Relaxed structures from a DFT study of interstitial O in a stack of monoclinic HfO2(010) between TiN(001) electrodes with 7.5 more O per nm²

They can include metastable forms and reference structures, such as a clean host or a free molecule. Learned potentials proposed many of the starting structures, and made any amorphous part.

A periodic cell (Hf56N60O129Ti60), relaxed in r2SCAN:
305
Lattice="10.59 0 0 3.6134 10.0883 0 0.1705 -0.6816 30.7804" pbc="T T T"
Ti 12.765 8.479 0.016
Ti 3.309 1.737 0.162
N 10.108 4.835 0.216
N 5.957 5.489 0.239
N 8.276 7.239 0.164
N 9.6 0.358 0.336
N 1.23 2.179 0.326
N 7.582 3.085 0.336
N 3.592 3.862 0.303
N 12.452 6.366 0.269
N 4.272 7.971 0.342
N 10.726 8.886 0.26
N 5.318 1.45 0.363
N 6.583 9.709 0.358
Ti 10.038 4.717 2.117
Ti 8.329 7.222 2.095
Ti 7.704 3.014 2.226
Ti 10.674 8.897 2.245
Ti 9.467 0.485 2.284
N 7.404 0.909 2.263
Ti 5.357 1.335 2.33
Ti 1.185 2.176 2.304
N 12.102 4.279 2.292
N 8.03 5.138 2.296
Ti 5.987 5.533 2.27
N 3.912 5.946 2.319
Ti 12.42 6.378 2.302
N 12.755 8.461 2.328
Ti 6.606 9.682 2.316
N 0.938 0.048 2.373
N 3.276 1.747 2.363
N 9.751 2.608 2.395
N 5.648 3.448 2.397
Ti 3.623 3.869 2.367
N 10.362 6.799 2.389
N 6.306 7.611 2.395
Ti 4.252 8.03 2.36
N 8.65 9.298 2.368
Ti 12.084 4.291 4.446
Ti 0.914 0.067 4.487
N 9.45 0.487 4.462
Ti 7.399 0.904 4.476
N 5.345 1.325 4.487
Ti 3.29 1.747 4.464
N 1.218 2.176 4.461
Ti 9.739 2.621 4.463
N 7.71 3.018 4.488
Ti 5.678 3.439 4.492
N 3.586 3.855 4.468
N 10.066 4.698 4.459
Ti 8.047 5.11 4.488
N 5.984 5.527 4.475
Ti 3.909 5.951 4.476
N 12.424 6.374 4.471
Ti 10.362 6.791 4.461
N 8.342 7.202 4.492
Ti 6.324 7.608 4.505
N 4.231 8.047 4.479
Ti 12.73 8.464 4.458
N 10.698 8.881 4.46
Ti 8.668 9.278 4.487
N 6.6 9.726 4.489
N 0.929 0.067 6.594
Ti 9.44 0.477 6.615
N 3.265 1.766 6.575
Ti 1.209 2.22 6.634
N 9.759 2.603 6.581
N 5.653 3.439 6.621
Ti 3.566 3.869 6.582
N 12.1 4.29 6.556
N 8.047 5.101 6.56
Ti 5.986 5.524 6.639
N 3.905 5.956 6.632
Ti 4.195 8.036 6.582
N 12.762 8.453 6.555
N 8.658 9.292 6.554
Ti 6.631 9.727 6.646
N 7.391 0.902 6.69
Ti 5.329 1.325 6.664
Ti 7.736 3.001 6.695
Ti 12.42 6.367 6.67
N 10.379 6.76 6.651
N 6.305 7.623 6.662
Ti 10.705 8.886 6.721
Ti 8.372 7.181 6.825
Ti 10.079 4.678 6.85
N 9.481 0.369 8.592
N 5.186 1.458 8.607
N 1.229 2.201 8.598
N 3.542 3.931 8.604
N 4.222 8.044 8.647
N 10.837 8.805 8.609
N 6.585 9.725 8.625
N 7.688 3.016 8.687
N 5.958 5.532 8.675
N 12.446 6.405 8.712
N 8.303 7.053 8.73
Ti 0.897 0.08 8.794
N 10.125 4.667 8.791
Ti 5.647 3.421 8.911
Ti 3.93 5.934 8.936
Ti 7.499 0.842 9.036
Ti 6.23 7.665 8.955
Ti 3.15 1.972 9.18
Ti 10.37 6.882 9.313
Ti 12.8 8.38 9.286
Ti 9.703 2.634 9.532
Ti 12.145 4.202 9.504
Ti 7.996 5.101 9.63
Ti 8.32 9.851 9.733
O 6.437 0.331 10.475
O 1.058 0.381 10.527
O 8.642 1.316 10.603
O 2.729 3.053 10.679
O 5.577 3.321 10.679
O 3.733 0.852 10.791
O 10.904 3.105 10.834
O 3.962 5.866 10.821
O 11.317 7.822 10.806
O 6.047 7.947 10.814
O 9.345 6.177 10.868
O 8.629 3.747 10.979
O 11.983 5.313 11.032
O 13.643 8.415 11.014
O 6.912 5.544 11.08
O 8.544 8.594 11.099
Hf 10.278 4.729 12.026
Hf 5.173 4.765 12.042
Hf 4.808 9.122 11.969
Hf 10.261 9.151 12.074
Hf 12.859 6.842 12.193
Hf 7.589 7.078 12.246
Hf 2.964 1.959 12.402
Hf 8.304 2.112 12.411
O 6.792 0.86 13.013
O 1.458 0.771 13.06
O 4.417 3.258 13.267
O 11.366 5.897 13.338
O 6.099 5.996 13.334
O 9.728 3.29 13.431
O 7.051 3.362 13.446
O 3.48 5.662 13.419
O 8.743 5.726 13.448
O 3.674 8.197 13.44
O 6.354 8.446 13.381
O 11.681 8.358 13.381
O 1.811 3.24 13.517
O 9.026 8.263 13.484
O 9.377 0.826 13.621
O 4.099 0.814 13.668
Hf 5.699 1.969 14.423
Hf 11.009 1.94 14.463
Hf 4.91 7.004 14.602
Hf 10.216 6.964 14.606
Hf 3.044 4.198 14.911
Hf 8.345 4.227 14.934
Hf 7.576 9.286 14.919
Hf 12.883 9.262 14.896
O 5.695 0.229 15.53
O 0.383 0.213 15.573
O 4.704 5.294 15.662
O 9.991 5.294 15.716
O 4.294 2.821 15.929
O 6.953 2.866 15.933
O 1.641 2.832 15.995
O 9.596 2.828 15.989
O 3.477 7.867 16.045
O 6.137 7.916 15.967
O 8.767 7.878 16.029
O 11.44 7.91 15.953
O 8.341 0.242 16.327
O 12.679 5.34 16.262
O 7.375 5.375 16.262
O 3.017 0.258 16.355
Hf 5.747 4.232 17.056
Hf 11.035 4.197 17.12
Hf 4.903 9.275 17.111
Hf 10.188 9.288 17.067
Hf 8.373 1.949 17.484
Hf 3.052 1.978 17.493
Hf 7.497 7.036 17.542
Hf 12.781 7.002 17.529
O 6.59 0.993 17.993
O 1.305 0.906 18.176
O 5.8 5.939 18.204
O 11.109 5.925 18.22
O 4.486 3.371 18.478
O 8.895 8.388 18.508
O 9.817 3.29 18.566
O 1.864 3.352 18.601
O 7.155 3.367 18.582
O 3.602 8.408 18.563
O 6.258 8.398 18.624
O 11.528 8.391 18.577
O 4.026 0.932 18.906
O 3.161 5.926 18.925
O 8.457 5.903 18.907
O 9.204 0.88 18.974
Hf 5.748 1.968 19.583
Hf 4.842 7.014 19.643
Hf 11.021 1.853 19.746
Hf 10.111 7.03 19.664
Hf 3.093 4.217 20.097
Hf 8.416 4.219 20.093
Hf 12.695 9.271 20.137
Hf 7.567 9.402 20.164
O 5.957 0.125 20.377
O 4.793 5.304 20.801
O 10.096 5.295 20.792
O 2.377 0.45 20.91
O 10.596 0.28 20.959
O 4.339 2.801 21.119
O 6.968 2.831 21.116
O 1.66 2.894 21.123
O 11.368 7.867 21.146
O 9.604 2.834 21.201
O 8.753 7.817 21.158
O 3.434 7.874 21.18
O 6.099 7.894 21.156
O 7.439 5.3 21.516
O 12.736 5.324 21.513
O 8.169 0.231 21.617
O 4.344 0.011 22.13
Hf 4.822 9.24 22.148
Hf 5.757 4.221 22.208
Hf 11.058 4.209 22.216
Hf 9.99 9.383 22.224
Hf 3.149 1.642 22.49
Hf 8.331 1.935 22.664
Hf 7.502 7.046 22.651
Hf 12.755 7.023 22.664
O 1.392 0.798 23.344
O 6.582 0.919 23.456
O 5.873 5.888 23.469
O 11.183 5.858 23.48
O 1.823 3.259 23.73
O 9.794 3.333 23.692
O 4.525 3.359 23.672
O 3.604 8.387 23.748
O 6.262 8.406 23.735
O 7.126 3.33 23.763
O 8.916 8.354 23.802
O 11.542 8.393 23.776
O 3.244 5.92 24.042
O 8.569 5.904 24.002
O 9.282 0.88 24.118
O 3.853 1.047 24.373
Hf 11.018 1.914 24.754
Hf 4.886 7.039 24.795
Hf 10.192 7.012 24.794
Hf 5.64 1.982 24.874
Hf 3.05 4.171 25.035
Hf 8.346 4.253 25.119
Hf 7.512 9.293 25.27
Hf 12.829 9.255 25.269
O 10.839 0.305 26.017
O 5.544 0.313 26.14
O 9.541 2.937 26.224
O 6.124 7.985 26.204
O 1.613 2.736 26.335
O 4.292 3.078 26.315
O 9.813 5.489 26.287
O 4.489 5.597 26.318
O 8.812 7.937 26.322
O 11.49 7.859 26.274
O 6.876 2.874 26.355
O 12.47 5.186 26.361
O 7.199 5.325 26.396
O 3.512 7.963 26.425
O 2.877 0.328 26.745
O 8.142 0.284 26.686
Hf 10.247 9.115 27.313
Hf 4.96 9.252 27.319
Hf 10.984 4.121 27.439
Hf 5.689 4.398 27.525
Hf 8.303 2.071 27.64
Hf 2.801 6.428 27.634
Hf 3.168 2.091 27.744
Hf 8.288 6.486 27.703
O 10.018 2.632 28.622
O 11.659 5.655 28.626
O 4.938 2.807 28.716
O 6.578 5.919 28.703
O 9.946 7.468 28.754
O 0.636 0.298 28.94
O 1.931 3.259 28.908
O 7.259 3.403 28.929
O 9.222 5.046 28.874
O 4.01 5.348 28.901
O 7.673 8.113 28.911
O 13.01 7.874 29.034
O 6.32 -0.192 29.135
O 5.261 8.188 29.054
O 3.344 0.774 29.222
O 8.525 0.791 29.234
Ti 10.241 1.386 29.993
Ti 10.584 6.112 30.066
Ti 6.429 7.029 30.221
Ti 8.874 8.583 30.207
Ti 5.78 2.837 30.427
Ti 8.208 4.332 30.417
Ti 4.836 9.267 30.547
Ti 7.474 0.285 30.682
Ti 1.756 3.545 30.757
Ti 4.052 5.284 30.776

A periodic cell (Hf56N60O129Ti60, net moment 0.1 μB), relaxed in HSE06:
305
Lattice="10.59 0 0 3.6134 10.0883 0 0.1705 -0.6816 30.7804" pbc="T T T"
Ti 3.887 5.917 0.025
Ti 12.778 8.492 0.046
Ti 3.346 1.8 0.185
N 8.263 7.265 0.192
N 1.221 2.183 0.348
N 3.601 3.861 0.317
N 10.091 4.912 0.253
N 5.984 5.532 0.259
N 12.46 6.367 0.309
N 10.737 8.894 0.289
N 9.659 0.322 0.361
N 5.316 1.441 0.392
N 7.593 3.096 0.363
N 4.288 7.984 0.377
N 6.59 9.691 0.385
Ti 10.051 4.725 2.117
Ti 8.325 7.234 2.119
Ti 1.17 2.166 2.248
Ti 7.712 3.028 2.236
Ti 10.674 8.898 2.221
Ti 9.454 0.467 2.336
N 7.403 0.918 2.257
N 12.099 4.279 2.299
N 8.035 5.144 2.318
Ti 5.999 5.519 2.271
N 3.918 5.951 2.323
Ti 12.422 6.421 2.309
N 12.754 8.45 2.337
Ti 6.613 9.688 2.293
N 0.962 0.045 2.404
Ti 5.391 1.349 2.378
N 3.271 1.743 2.378
N 9.762 2.625 2.407
N 5.665 3.455 2.392
Ti 3.618 3.893 2.411
N 10.371 6.812 2.418
N 6.317 7.623 2.424
Ti 4.272 8.011 2.388
N 8.654 9.302 2.401
Ti 12.108 4.268 4.44
Ti 0.903 0.104 4.487
N 9.468 0.486 4.451
Ti 7.428 0.898 4.483
N 5.336 1.331 4.493
Ti 3.28 1.797 4.464
N 1.219 2.181 4.456
Ti 9.751 2.578 4.456
N 7.719 3.014 4.49
Ti 5.653 3.457 4.486
N 3.59 3.848 4.469
N 10.067 4.709 4.464
Ti 8.06 5.125 4.484
N 5.992 5.536 4.476
Ti 3.912 5.908 4.473
N 12.428 6.366 4.469
Ti 10.34 6.8 4.466
N 8.348 7.2 4.49
Ti 6.338 7.576 4.513
N 4.233 8.053 4.483
Ti 12.733 8.506 4.469
N 10.699 8.886 4.463
Ti 8.683 9.27 4.499
N 6.608 9.716 4.497
Ti 9.428 0.473 6.549
N 3.255 1.755 6.541
Ti 3.555 3.887 6.545
N 12.092 4.287 6.532
N 8.045 5.095 6.535
Ti 4.206 7.999 6.539
N 8.658 9.288 6.532
N 0.949 0.061 6.578
Ti 5.363 1.353 6.632
N 9.768 2.611 6.561
N 5.668 3.438 6.618
Ti 5.989 5.481 6.638
N 3.902 5.964 6.626
N 10.382 6.761 6.628
N 12.763 8.431 6.554
N 7.392 0.897 6.7
Ti 1.201 2.229 6.674
Ti 7.749 3.008 6.699
Ti 12.413 6.374 6.652
N 6.311 7.624 6.651
Ti 10.708 8.879 6.728
Ti 6.646 9.759 6.683
Ti 10.089 4.662 6.817
Ti 8.366 7.165 6.827
N 9.494 0.382 8.571
N 5.124 1.499 8.578
N 1.235 2.22 8.578
N 3.53 3.928 8.576
N 5.958 5.532 8.638
N 4.227 8.045 8.626
N 10.85 8.789 8.582
N 6.61 9.7 8.596
N 7.688 3.01 8.661
N 12.427 6.363 8.697
N 8.322 6.988 8.697
Ti 0.864 0.026 8.768
N 10.14 4.656 8.769
Ti 5.655 3.417 8.879
Ti 3.92 5.966 8.912
Ti 6.194 7.639 8.939
Ti 7.575 0.802 8.988
Ti 3.127 2.038 9.158
Ti 10.422 6.901 9.286
Ti 12.831 8.383 9.254
Ti 9.703 2.661 9.546
Ti 12.131 4.268 9.489
Ti 8.015 5.144 9.618
Ti 4.696 -0.173 9.727
O 6.458 0.327 10.408
O 1.08 0.371 10.475
O 8.662 1.341 10.584
O 5.579 3.356 10.635
O 2.706 3.076 10.653
O 3.729 0.893 10.76
O 10.9 3.129 10.812
O 3.948 5.875 10.79
O 9.349 6.19 10.83
O 11.315 7.826 10.798
O 6.046 7.953 10.797
O 8.636 3.764 10.958
O 11.971 5.328 11.015
O 6.923 5.563 11.043
O 13.649 8.422 10.996
O 8.54 8.625 11.054
Hf 4.804 9.135 11.941
Hf 5.166 4.79 12.003
Hf 10.262 4.752 12.012
Hf 10.259 9.167 12.033
Hf 12.853 6.872 12.179
Hf 7.583 7.108 12.215
Hf 2.959 1.986 12.385
Hf 8.309 2.123 12.393
O 1.446 0.795 13.02
O 6.784 0.879 12.97
O 4.426 3.278 13.237
O 11.358 5.921 13.313
O 6.091 6.022 13.289
O 9.734 3.303 13.415
O 7.067 3.362 13.449
O 3.479 5.681 13.405
O 8.742 5.743 13.429
O 3.67 8.211 13.425
O 9.019 8.275 13.448
O 11.673 8.38 13.367
O 6.351 8.465 13.364
O 1.823 3.245 13.521
O 9.371 0.847 13.624
O 4.089 0.843 13.661
Hf 5.702 1.98 14.407
Hf 11.01 1.948 14.456
Hf 4.911 7.014 14.583
Hf 10.21 6.981 14.586
Hf 3.055 4.213 14.901
Hf 8.353 4.238 14.923
Hf 7.578 9.303 14.903
Hf 12.885 9.274 14.886
O 5.701 0.237 15.508
O 0.389 0.22 15.56
O 4.716 5.303 15.644
O 9.999 5.306 15.697
O 4.3 2.837 15.918
O 6.958 2.879 15.928
O 11.443 7.92 15.94
O 1.647 2.845 15.991
O 9.601 2.844 15.982
O 3.481 7.881 16.034
O 6.14 7.928 15.952
O 8.769 7.897 16.012
O 8.344 0.246 16.324
O 12.686 5.345 16.26
O 7.381 5.379 16.259
O 3.022 0.262 16.351
Hf 5.753 4.24 17.051
Hf 11.041 4.21 17.111
Hf 4.911 9.281 17.106
Hf 10.195 9.295 17.059
Hf 3.053 1.982 17.489
Hf 8.372 1.955 17.476
Hf 7.502 7.04 17.534
Hf 12.786 7.007 17.522
O 6.592 0.998 17.986
O 1.314 0.91 18.175
O 5.806 5.945 18.197
O 11.115 5.933 18.213
O 4.49 3.367 18.472
O 8.904 8.38 18.497
O 9.818 3.292 18.558
O 1.865 3.353 18.597
O 7.157 3.365 18.584
O 3.609 8.402 18.557
O 6.263 8.396 18.619
O 11.534 8.391 18.572
O 4.028 0.937 18.913
O 3.165 5.93 18.926
O 8.46 5.908 18.91
O 9.208 0.888 18.97
Hf 5.749 1.965 19.584
Hf 4.845 7.011 19.645
Hf 11.013 1.863 19.738
Hf 10.113 7.029 19.665
Hf 3.097 4.219 20.097
Hf 8.42 4.224 20.094
Hf 12.701 9.277 20.135
Hf 7.574 9.405 20.171
O 5.964 0.119 20.371
O 4.796 5.299 20.801
O 10.099 5.292 20.793
O 10.608 0.278 20.945
O 2.392 0.436 20.939
O 4.342 2.806 21.124
O 6.972 2.834 21.121
O 1.662 2.894 21.119
O 11.374 7.872 21.145
O 9.607 2.841 21.208
O 8.756 7.821 21.162
O 3.436 7.88 21.186
O 6.102 7.894 21.158
O 7.439 5.295 21.524
O 12.738 5.317 21.522
O 8.177 0.231 21.621
O 4.368 0.021 22.133
Hf 5.761 4.217 22.216
Hf 11.065 4.204 22.224
Hf 4.825 9.239 22.153
Hf 9.997 9.384 22.226
Hf 3.16 1.638 22.501
Hf 8.336 1.929 22.676
Hf 7.504 7.037 22.658
Hf 12.756 7.017 22.67
O 1.401 0.794 23.353
O 6.597 0.918 23.464
O 5.874 5.884 23.473
O 11.184 5.855 23.483
O 1.827 3.251 23.744
O 4.531 3.346 23.682
O 9.801 3.316 23.708
O 6.267 8.393 23.739
O 7.134 3.324 23.777
O 8.921 8.343 23.807
O 3.607 8.372 23.762
O 11.55 8.378 23.785
O 8.569 5.897 24.024
O 9.289 0.873 24.139
O 3.242 5.912 24.061
O 3.863 1.036 24.385
Hf 11.028 1.898 24.769
Hf 4.885 7.026 24.805
Hf 10.194 7.005 24.805
Hf 5.65 1.973 24.886
Hf 3.057 4.162 25.055
Hf 8.361 4.241 25.139
Hf 12.835 9.246 25.287
Hf 7.523 9.285 25.277
O 10.859 0.28 26.027
O 5.56 0.294 26.14
O 6.124 7.981 26.202
O 1.627 2.722 26.347
O 9.557 2.93 26.261
O 4.306 3.065 26.327
O 9.823 5.475 26.308
O 4.497 5.581 26.336
O 8.819 7.926 26.34
O 11.483 7.865 26.276
O 6.893 2.855 26.368
O 12.485 5.164 26.404
O 7.215 5.301 26.426
O 3.514 7.946 26.457
O 8.157 0.27 26.726
O 2.897 0.308 26.777
Hf 10.252 9.108 27.333
Hf 4.977 9.229 27.334
Hf 11.001 4.09 27.466
Hf 5.701 4.372 27.545
Hf 8.312 2.062 27.678
Hf 2.822 6.402 27.672
Hf 8.311 6.467 27.719
Hf 3.185 2.077 27.771
O 10.025 2.61 28.672
O 4.943 2.795 28.727
O 11.658 5.634 28.665
O 6.595 5.912 28.723
O 9.947 7.453 28.779
O 1.939 3.25 28.915
O 7.268 3.4 28.939
O 9.222 5.041 28.918
O 4.033 5.338 28.934
O 7.684 8.093 28.936
O 0.645 0.262 28.967
O 13.019 7.837 29.078
O 5.291 8.176 29.089
O 6.311 -0.214 29.161
O 3.328 0.777 29.27
O 8.514 0.793 29.288
Ti 10.256 1.322 29.997
Ti 10.575 6.072 30.075
Ti 6.447 6.967 30.238
Ti 8.875 8.562 30.197
Ti 8.173 4.301 30.448
Ti 5.763 2.828 30.457
Ti 4.877 9.221 30.571
Ti 7.422 0.33 30.727
Ti 1.799 3.584 30.761
